Relaxed crystal structures

Cs3Bi4 (Immm), relaxed in r2SCAN:
{"group": "Immm", "cell": {"a": 5.062, "b": 6.021, "c": 23.756}, "sites": [["Cs", "2a", 0, 0, 0], ["Cs", "4j", 0.5, 0, 0.1842], ["Bi", "4i", 0, 0, 0.4318], ["Bi", "4j", 0.5, 0, 0.3604]]}

Cr3B4 (Immm), relaxed in r2SCAN:
{"group": "Immm", "cell": {"a": 2.914, "b": 3.068, "c": 12.856}, "sites": [["Cr", "2a", 0, 0, 0], ["Cr", "4j", 0.5, 0, 0.1853], ["B", "4i", 0, 0, 0.4337], ["B", "4j", 0.5, 0, 0.3593]]}

Cr3B4 (Immm), no spin, relaxed in r2SCAN:
{"group": "Immm", "cell": {"a": 2.925, "b": 2.898, "c": 12.971}, "sites": [["Cr", "2a", 0, 0, 0], ["Cr", "4j", 0.5, 0, 0.1858], ["B", "4i", 0, 0, 0.4336], ["B", "4j", 0.5, 0, 0.3597]]}
